Relaxed structures from a DFT study of CH3C(O)N adsorbed on Co(0001)

They can include metastable forms and reference structures, such as a clean host or a free molecule. Learned potentials proposed many of the starting structures, and made any amorphous part.

A slab (C2Co64H3NO, net moment 104.2 μB), relaxed in rev-vdW-DF2 with the first 32 atoms held:
71
Lattice="9.913 0 0 -4.9565 8.5849 0 0 0 22.5" pbc="T T F"
Co 0 1.431 6
Co 2.478 1.431 6
Co 4.957 1.431 6
Co 7.435 1.431 6
Co -1.239 3.577 6
Co 1.239 3.577 6
Co 3.717 3.577 6
Co 6.196 3.577 6
Co -2.478 5.723 6
Co 0 5.723 6
Co 2.478 5.723 6
Co 4.957 5.723 6
Co -3.717 7.87 6
Co -1.239 7.87 6
Co 1.239 7.87 6
Co 3.717 7.87 6
Co 1.239 0.715 8.001
Co 3.717 0.715 8.001
Co 6.196 0.715 8.001
Co 8.674 0.715 8.001
Co 0 2.862 8.001
Co 2.478 2.862 8.001
Co 4.957 2.862 8.001
Co 7.435 2.862 8.001
Co -1.239 5.008 8.001
Co 1.239 5.008 8.001
Co 3.717 5.008 8.001
Co 6.196 5.008 8.001
Co -2.478 7.154 8.001
Co 0 7.154 8.001
Co 2.478 7.154 8.001
Co 4.957 7.154 8.001
Co 2.484 1.427 10.041
Co 4.966 1.427 10.029
Co 7.446 1.416 10.015
Co -1.224 3.569 10.024
Co 3.718 3.574 10.034
Co 0.018 5.719 10.015
Co 2.493 5.718 10.033
Co -3.714 7.869 10.035
Co -1.232 7.862 10.028
Co 1.249 7.863 10.032
Co 3.729 7.857 10.033
Co 0.006 1.443 10.062
Co 1.231 3.565 10.062
Co 6.197 3.595 10.063
Co -2.493 5.712 10.063
Co 4.98 5.709 10.06
Co 7.407 2.802 11.947
Co 1.242 0.724 11.985
Co 3.725 0.71 11.979
Co 6.2 0.707 11.962
Co 8.682 0.67 11.971
Co 4.939 2.84 11.966
Co 2.471 2.854 11.984
Co 1.281 5.023 11.971
Co 3.723 4.996 11.978
Co -1.207 5.062 11.952
Co 2.485 7.15 11.977
Co -2.468 7.177 11.968
Co 0.009 7.153 11.962
Co 4.97 7.153 11.979
Co 0.021 2.846 12.143
Co 6.197 5.01 12.175
N -1.351 3.653 13.232
O 6.706 4.663 14.123
C -2.127 3.998 14.291
H 8.361 2.511 15.709
C -1.703 3.6 15.671
H -0.735 4.068 15.904
H 7.459 3.904 16.407

A slab (C2Co64H3NO, net moment 104.4 μB), relaxed in rev-vdW-DF2 with the first 32 atoms held:
71
Lattice="9.913 0 0 -4.9565 8.5849 0 0 0 22.5" pbc="T T F"
Co 0 1.431 6
Co 2.478 1.431 6
Co 4.957 1.431 6
Co 7.435 1.431 6
Co -1.239 3.577 6
Co 1.239 3.577 6
Co 3.717 3.577 6
Co 6.196 3.577 6
Co -2.478 5.723 6
Co 0 5.723 6
Co 2.478 5.723 6
Co 4.957 5.723 6
Co -3.717 7.87 6
Co -1.239 7.87 6
Co 1.239 7.87 6
Co 3.717 7.87 6
Co 1.239 0.715 8.001
Co 3.717 0.715 8.001
Co 6.196 0.715 8.001
Co 8.674 0.715 8.001
Co 0 2.862 8.001
Co 2.478 2.862 8.001
Co 4.957 2.862 8.001
Co 7.435 2.862 8.001
Co -1.239 5.008 8.001
Co 1.239 5.008 8.001
Co 3.717 5.008 8.001
Co 6.196 5.008 8.001
Co -2.478 7.154 8.001
Co 0 7.154 8.001
Co 2.478 7.154 8.001
Co 4.957 7.154 8.001
Co 0.015 1.428 10.036
Co 4.956 1.422 10.023
Co 1.237 3.57 10.035
Co 3.712 3.574 10.016
Co -2.468 5.724 10.035
Co 0 5.712 10.032
Co 2.481 5.715 10.033
Co 4.962 5.715 10.029
Co -3.709 7.866 10.04
Co 1.243 7.853 10.016
Co 3.722 7.865 10.028
Co 2.501 1.42 10.063
Co 7.449 1.449 10.064
Co -1.249 3.563 10.058
Co 6.224 3.566 10.065
Co -1.23 7.883 10.063
Co 6.237 0.655 11.948
Co 1.256 0.709 11.985
Co 8.701 0.691 11.967
Co 0.002 2.849 11.979
Co 2.445 2.881 11.972
Co 4.934 2.914 11.951
Co -1.246 5.005 11.977
Co 1.24 5.004 11.977
Co 3.72 5.007 11.965
Co 6.194 5.03 11.968
Co 0.005 7.107 11.972
Co 2.487 7.144 11.964
Co 4.962 7.149 11.977
Co -2.468 7.162 11.983
Co 3.708 0.704 12.136
Co 7.441 2.861 12.175
N 5.075 1.504 13.232
O 6.921 2.525 14.13
C 5.836 1.871 14.296
H 5.206 0.427 15.736
C 5.385 1.51 15.677
H 4.424 2.007 15.886
H 6.13 1.815 16.418

A slab (C2Co64H3NO, net moment 104.3 μB), relaxed in rev-vdW-DF2 with the first 32 atoms held:
71
Lattice="9.913 0 0 -4.9565 8.5849 0 0 0 22.5" pbc="T T F"
Co 0 1.431 6
Co 2.478 1.431 6
Co 4.957 1.431 6
Co 7.435 1.431 6
Co -1.239 3.577 6
Co 1.239 3.577 6
Co 3.717 3.577 6
Co 6.196 3.577 6
Co -2.478 5.723 6
Co 0 5.723 6
Co 2.478 5.723 6
Co 4.957 5.723 6
Co -3.717 7.87 6
Co -1.239 7.87 6
Co 1.239 7.87 6
Co 3.717 7.87 6
Co 1.239 0.715 8.001
Co 3.717 0.715 8.001
Co 6.196 0.715 8.001
Co 8.674 0.715 8.001
Co 0 2.862 8.001
Co 2.478 2.862 8.001
Co 4.957 2.862 8.001
Co 7.435 2.862 8.001
Co -1.239 5.008 8.001
Co 1.239 5.008 8.001
Co 3.717 5.008 8.001
Co 6.196 5.008 8.001
Co -2.478 7.154 8.001
Co 0 7.154 8.001
Co 2.478 7.154 8.001
Co 4.957 7.154 8.001
Co 4.965 1.436 10.034
Co 7.44 1.435 10.035
Co -1.231 3.563 10.031
Co 1.246 3.573 10.037
Co 3.723 3.564 10.03
Co -2.481 5.704 10.049
Co 0.007 5.722 10.025
Co 2.486 5.723 10.025
Co 4.974 5.705 10.048
Co -1.223 7.875 10.012
Co 1.246 7.87 10.035
Co 3.715 7.876 10.013
Co 0.025 1.417 10.062
Co 2.466 1.414 10.061
Co 6.204 3.587 10.057
Co -3.71 7.887 10.061
Co 3.743 0.717 11.962
Co 6.198 0.717 11.978
Co 8.655 0.721 11.96
Co 0.007 2.859 11.975
Co 2.482 2.856 11.973
Co 4.964 2.875 11.982
Co 7.438 2.873 11.985
Co -1.201 4.98 11.964
Co 1.245 5.008 11.973
Co 3.689 4.979 11.966
Co -2.415 7.129 11.959
Co 0.01 7.148 11.966
Co 2.477 7.149 11.965
Co 4.901 7.125 11.953
Co 1.245 0.728 12.179
Co 6.198 5.024 12.155
N -3.696 6.608 13.27
O 1.182 0.151 14.119
C -3.825 7.471 14.307
H 5.017 6.266 15.704
C 5.893 6.932 15.69
H -3.148 6.323 15.972
H -4.155 7.748 16.407

A slab (C2Co64H3NO, net moment 104.2 μB), relaxed in rev-vdW-DF2 with the first 32 atoms held:
71
Lattice="9.913 0 0 -4.9565 8.5849 0 0 0 22.5" pbc="T T F"
Co 0 1.431 6
Co 2.478 1.431 6
Co 4.957 1.431 6
Co 7.435 1.431 6
Co -1.239 3.577 6
Co 1.239 3.577 6
Co 3.717 3.577 6
Co 6.196 3.577 6
Co -2.478 5.723 6
Co 0 5.723 6
Co 2.478 5.723 6
Co 4.957 5.723 6
Co -3.717 7.87 6
Co -1.239 7.87 6
Co 1.239 7.87 6
Co 3.717 7.87 6
Co 1.239 0.715 8.001
Co 3.717 0.715 8.001
Co 6.196 0.715 8.001
Co 8.674 0.715 8.001
Co 0 2.862 8.001
Co 2.478 2.862 8.001
Co 4.957 2.862 8.001
Co 7.435 2.862 8.001
Co -1.239 5.008 8.001
Co 1.239 5.008 8.001
Co 3.717 5.008 8.001
Co 6.196 5.008 8.001
Co -2.478 7.154 8.001
Co 0 7.154 8.001
Co 2.478 7.154 8.001
Co 4.957 7.154 8.001
Co 2.477 1.431 10.029
Co 4.957 1.444 10.047
Co -1.22 3.574 10.012
Co 1.254 3.571 10.035
Co 6.185 3.57 10.048
Co -2.471 5.717 10.024
Co 0.009 5.718 10.034
Co 2.491 5.713 10.035
Co 4.955 5.724 10.029
Co -3.71 7.865 10.038
Co -1.23 7.866 10.024
Co 1.251 7.854 10.012
Co -0.011 1.415 10.061
Co 7.461 1.416 10.063
Co 3.734 3.567 10.058
Co 3.725 7.887 10.061
Co 1.243 0.71 11.974
Co 3.684 0.699 11.963
Co 6.149 0.672 11.956
Co 0.023 2.873 11.961
Co 2.497 2.854 11.984
Co 7.448 2.924 11.956
Co -1.234 5.01 11.963
Co 1.247 5.003 11.98
Co 3.733 4.996 11.984
Co 6.193 5.045 11.963
Co -2.469 7.149 11.975
Co 0.001 7.148 11.963
Co 2.48 7.129 11.961
Co 4.963 7.153 11.974
Co 8.693 0.704 12.181
Co 4.974 2.851 12.161
N 6.352 2.054 13.268
O 8.197 0.997 14.119
C 7.103 1.632 14.313
C 6.638 1.901 15.71
H 6.373 2.962 15.818
H 5.725 1.318 15.904
H 7.412 1.624 16.434

A slab (C2Co64H3NO, net moment 104.4 μB), relaxed in rev-vdW-DF2 with the first 32 atoms held:
71
Lattice="9.913 0 0 -4.9565 8.5849 0 0 0 22.5" pbc="T T F"
Co 0 1.431 6
Co 2.478 1.431 6
Co 4.957 1.431 6
Co 7.435 1.431 6
Co -1.239 3.577 6
Co 1.239 3.577 6
Co 3.717 3.577 6
Co 6.196 3.577 6
Co -2.478 5.723 6
Co 0 5.723 6
Co 2.478 5.723 6
Co 4.957 5.723 6
Co -3.717 7.87 6
Co -1.239 7.87 6
Co 1.239 7.87 6
Co 3.717 7.87 6
Co 1.239 0.715 8.001
Co 3.717 0.715 8.001
Co 6.196 0.715 8.001
Co 8.674 0.715 8.001
Co 0 2.862 8.001
Co 2.478 2.862 8.001
Co 4.957 2.862 8.001
Co 7.435 2.862 8.001
Co -1.239 5.008 8.001
Co 1.239 5.008 8.001
Co 3.717 5.008 8.001
Co 6.196 5.008 8.001
Co -2.478 7.154 8.001
Co 0 7.154 8.001
Co 2.478 7.154 8.001
Co 4.957 7.154 8.001
Co 0.004 1.425 10.035
Co 2.483 1.424 10.025
Co 4.971 1.432 10.03
Co 7.435 1.421 10.034
Co -1.236 3.56 10.012
Co 1.244 3.571 10.025
Co 3.725 3.573 10.037
Co 0.016 5.736 10.048
Co 2.495 5.723 10.031
Co -3.724 7.868 10.013
Co -1.215 7.863 10.049
Co 3.716 7.862 10.036
Co 6.204 3.596 10.061
Co -2.49 5.709 10.061
Co 4.982 5.709 10.062
Co 1.235 7.857 10.057
Co 1.244 0.718 11.965
Co 6.188 0.701 11.982
Co 8.674 0.711 11.978
Co 3.728 0.753 11.965
Co 7.446 2.836 11.961
Co 0.011 2.855 11.966
Co 2.482 2.857 11.973
Co 4.963 2.861 11.973
Co -1.182 4.965 11.955
Co 1.283 4.989 11.965
Co 3.724 5.003 11.976
Co 2.471 7.145 11.986
Co -2.482 7.215 11.956
Co 4.944 7.167 11.961
Co 6.187 4.997 12.179
Co -0.012 7.141 12.156
N -1.383 6.341 13.27
O 6.682 5.291 14.123
C -2.141 5.93 14.315
C -1.689 6.229 15.711
H -1.555 7.315 15.829
H -0.707 5.764 15.884
H -2.415 5.857 16.441
